Relaxed structures: amorphous La89Si11 oxide

A learned potential made each cell by melting and quenching, and DFT then relaxed it at 0 K.

A cell of the glass, with its volume free (La34O59Si4), relaxed in r2SCAN+rVV10:
97
Lattice="11.6433 0 0 0 11.6433 0 0 0 11.6433" pbc="T T T"
La 6.194 7.023 0.565
La 4.142 3.337 0.739
La 10.691 8.576 0.779
Si 7.48 9.802 0.772
O 8.389 11.15 0.803
O 0.04 6.396 1.262
Si 0.873 2.496 1.449
La 2.551 7.562 1.523
O 3.183 10.056 1.499
O 11.5 1.219 1.677
La 7.265 1.759 1.687
O 2.372 1.884 1.755
O 3.124 5.02 2.152
O 5.112 0.415 2.291
O 7.116 9.312 2.265
O 0.159 3.612 2.406
La 9.494 5.494 2.378
O 4.685 7.635 2.398
O 0.731 8.964 2.396
O 7.132 6.097 2.576
La 1.353 11.13 2.634
O 9.621 7.931 2.821
O 5.563 3.147 2.858
O 8.756 3.419 2.868
La 4.91 9.934 3.118
La 5.032 5.488 3.543
O 8.256 1.068 3.733
La 10.496 1.966 3.923
La 1.416 4.878 3.898
La 8.802 10.576 3.941
O 11.028 11.218 3.954
O 2.196 7.017 4.136
La 4.077 1.656 4.167
La 7.643 7.674 4.324
O 10.991 5.8 4.413
La 11.501 8.151 4.42
O 1.699 2.429 4.525
O 2.996 11.112 4.483
La 7.291 3.134 4.858
O 6.575 9.835 4.855
O 5.504 7.113 5.309
O 8.015 5.562 5.452
O 9.441 8.815 5.461
O 5.288 4.239 5.581
O 9.457 3.066 5.746
O 5.594 1.339 5.848
La 3.465 8.036 5.855
Si 1.347 2.454 6.117
O 1.258 8.919 6.326
O 8.76 11.501 6.351
O 0.236 1.312 6.496
O 0.84 3.95 6.521
La 10.063 5.251 6.571
La 2.042 11.041 6.838
La 6.419 10.967 6.755
O 2.687 1.993 6.979
La 6.292 5.783 7.114
O 4.102 9.919 7.11
La 9.826 9.845 7.535
La 9.578 1.742 7.646
O 10.503 7.317 7.676
O 3.522 7.184 8.019
La 4.918 2.157 8.186
O 8.395 5.272 8.354
O 7.639 9.548 8.426
O 7.314 1.892 8.476
La 0.935 7.625 8.603
O 5.593 4.257 8.655
O 0.48 10.042 8.699
La 1.381 2.966 9.096
O 5.179 11.537 9.203
O 9.615 0.02 9.257
La 4.771 8.984 9.305
O 10.691 2.998 9.362
O 1.406 5.421 9.546
O 6.237 7.072 9.517
La 8.631 7.331 9.51
O 1.349 0.646 9.76
La 3.928 5.576 9.761
O 3.451 3.151 10.038
Si 1.183 10.684 10.044
La 7.368 0.146 10.067
O 2.66 9.98 10.116
La 7.502 3.932 10.187
O 10.986 7.512 10.37
La 11.232 5.192 11.036
La 10.606 1.117 11.055
O 3.922 7.383 11.204
O 8.525 2.105 11.325
O 5.711 1.701 11.438
O 8.848 5.605 11.386
O 0.28 10.526 11.399
O 0.758 3.013 11.564
O 5.639 4.876 11.561
O 8.255 8.596 11.626
O 6.063 10.036 11.578
La 4.101 11.583 11.63

A cell of the glass, with its volume free (La36O62Si4), relaxed in r2SCAN+rVV10:
102
Lattice="11.9728 0 0 0 11.9728 0 0 0 11.9728" pbc="T T T"
O 6.949 0.067 0.013
La 11.235 9.747 0.024
La 3.415 5.33 0.112
Si 2.575 8.817 0.259
O 10.144 0.041 0.53
O 10.559 7.497 0.467
La 7.134 5.244 0.595
La 8.357 1.869 0.808
La 11.938 3.689 0.876
O 7.416 8.129 0.86
O 0.608 1.257 0.961
O 9.824 5.092 1.087
O 1.367 9.474 1.122
La 3.096 2.212 1.343
O 3.85 8.781 1.276
La 8.034 10.423 1.351
O 3.994 0.102 1.538
O 5.048 5.795 1.823
O 1.763 4.755 2.007
O 10.129 9.908 2.145
O 7.336 3.354 2.249
O 10.251 2.331 2.26
La 9.46 7.675 2.661
La 5.753 8.006 2.721
O 7.753 6.081 2.846
O 7.948 0.22 2.894
La 2.758 10.339 2.907
O 4.444 2.653 3.245
La 10.365 0.177 3.406
La 5.605 0.455 3.491
La 9.333 3.969 3.48
O 7.745 9.085 3.513
La 5.864 4.689 3.685
La 1.241 6.083 3.832
O 4.88 10.088 3.77
O 11.157 7.569 4.324
O 0.789 11.358 4.388
O 3.208 0.382 4.526
O 11.295 4.841 4.469
O 2.144 8.423 4.481
O 5.465 7.143 4.873
O 9.983 10.737 5.238
O 9.798 1.956 5.336
O 7.896 4.624 5.279
Si 1.878 0.043 5.424
La 3.567 2.705 5.372
O 2.088 4.623 5.397
La 0.108 9.288 5.57
O 5.784 1.334 5.707
La 7.727 9.892 5.715
O 5.105 4.375 5.923
La 10.013 6.305 6.039
La 4.005 8.714 6.03
O 1.397 1.444 6.08
La 11.971 3.479 6.385
La 7.627 2.684 6.517
O 2.342 10.908 6.551
La 6.68 6.117 6.78
O 5.539 10.265 6.794
O 8.407 7.902 6.864
La 10.369 0.424 7.134
O 11.451 7.462 7.339
O 10.078 4.509 7.4
La 4.536 0.224 7.524
La 3.324 5.141 7.475
O 11.578 10.447 7.633
O 4.852 7.077 7.67
O 8.67 10.76 7.803
O 3.704 2.82 8.006
O 7.096 4.216 8.201
O 1.148 4.527 8.167
O 2.414 8.344 8.232
O 11.574 2.115 8.318
O 8.688 1.626 8.417
La 10.044 8.988 8.538
La 1.475 10.444 9.04
O 5.807 0.879 9.341
O 3.019 0.254 9.429
La 1.663 2.395 9.386
La 9.627 3.568 9.441
La 0.835 6.643 9.352
O 3.183 5.702 9.703
La 4.184 7.885 9.718
La 7.822 11.737 9.709
La 5.696 3.223 9.8
O 11.899 8.764 9.968
O 5.881 9.8 10.2
La 7.398 8.051 10.63
O 9.012 9.786 10.696
O 0.083 11.822 10.692
O 8.907 6.139 10.771
O 5.729 6.328 10.933
O 11.399 5.335 10.95
O 2.972 9.777 10.954
O 7.724 3.314 11.059
O 10.761 2.236 11.238
La 4.645 11.527 11.187
O 1.87 3.385 11.478
O 2.251 7.384 11.55
Si 11.43 0.841 11.825
Si 10.194 6.072 11.773
O 4.65 3.194 11.89

A cell of the glass, with its volume free (La34O59Si4), relaxed in r2SCAN+rVV10:
97
Lattice="11.6452 0 0 0 11.6452 0 0 0 11.6452" pbc="T T T"
O 6.086 4.821 0.045
O 4.906 0.326 0.114
La 8.946 8.206 0.101
La 3.91 6.055 0.204
La 5.627 9.533 0.169
La 9.11 4.216 0.334
O 2.025 4.652 0.56
La 1.113 2.595 1.02
O 1.992 7.397 0.952
O 8.615 6.248 1.183
O 8.014 2.231 1.346
La 9.19 0.185 1.415
O 10.283 9.672 1.434
Si 4.309 0.498 1.651
O 2.705 0.745 1.706
O 10.907 4.27 1.69
O 4.788 7.651 1.733
O 7.283 8.719 1.698
O 11.059 1.347 2.132
O 1.015 9.785 2.192
O 5.03 1.843 2.282
La 6.624 6.196 2.355
O 4.78 10.73 2.363
La 0.842 5.84 2.515
La 3.095 8.793 2.823
Si 11.185 9.307 2.753
O 11.005 7.734 3.05
O 1.397 3.396 3.268
O 8.358 0.047 3.498
La 1.098 0.314 3.555
La 6.955 1.94 3.699
La 10.399 3.192 3.782
O 8.08 4.139 3.772
La 6.819 9.647 3.817
O 5.007 5.167 3.931
La 3.591 3.293 4.126
O 2.263 6.949 4.106
O 10.967 10.169 4.125
O 7.037 7.071 4.447
O 11.082 5.203 4.602
O 2.31 10.207 4.657
La 9.41 7.019 4.802
O 4.872 9.069 4.935
O 2.704 1.258 4.97
O 11.308 1.367 5.241
O 6.315 0.002 5.388
O 5.608 2.787 5.401
La 4.357 6.935 5.411
O 8.395 9.279 5.598
La 6.913 4.775 5.711
La 9.365 11.469 5.732
La 4.105 11.214 5.897
La 0.94 9.141 6.074
O 2.683 4.024 6.245
O 8.38 2.496 6.299
La 1.003 5.668 6.265
O 11.071 7.512 6.295
La 1.4 1.843 6.777
O 2.478 7.496 6.817
O 8.661 5.868 6.943
La 6.453 1.659 7.368
La 6.827 9.225 7.407
O 5.46 7.155 7.533
O 10.728 10.361 7.513
O 3.818 1.446 7.624
O 7.887 11.355 7.723
O 6.225 4.12 8.012
O 1.502 11.31 7.993
O 4.736 10.229 8.093
La 9.355 3.769 8.19
O 11.334 5.329 8.199
La 3.825 3.885 8.381
La 10.085 7.349 8.428
O 10.965 1.757 8.551
Si 0.275 10.409 8.638
O 0.922 8.896 8.744
La 3.539 8.23 8.839
O 1.488 3.23 8.858
O 8.035 8.197 9.227
La 6.711 6.096 9.372
La 9.094 0.096 9.524
O 7.947 2.164 9.641
O 2.968 5.914 9.622
La 3.361 0.357 9.714
Si 0.378 2.318 9.66
O 8.883 5.338 9.866
O 4.326 2.518 10.113
O 11.246 10.722 10.084
La 0.767 5.468 10.32
O 5.255 7.637 10.502
O 1.236 1.28 10.559
O 11.185 3.312 10.671
O 11.063 7.405 10.749
O 3.136 9.753 10.757
O 7.979 10.676 11.267
La 6.177 2.471 11.383
La 0.967 9.158 11.452
